Relaxed structures from a DFT study of gaseous LaCl; name: lanthanum monochloride

They can include metastable forms and fragments. An ion may have rearranged or come apart. Learned potentials proposed many of the starting structures.

The neutral form of LaCl (1 Cl and 1 La atoms, singlet), relaxed in ωB97X-D3(BJ):
2
pbc="F F F"
La 1.25 -0.025 0.198
Cl -1.25 0.025 -0.198

The cation of LaCl (1 Cl and 1 La atoms, charge +1, doublet), relaxed in ωB97X-D3(BJ):
2
pbc="F F F"
La 1.231 -0.045 0.163
Cl -1.231 0.045 -0.163

The anion of LaCl (1 Cl and 1 La atoms, charge -1, doublet), relaxed in ωB97X-D3(BJ):
2
pbc="F F F"
La 1.308 -0.032 0.175
Cl -1.308 0.032 -0.175
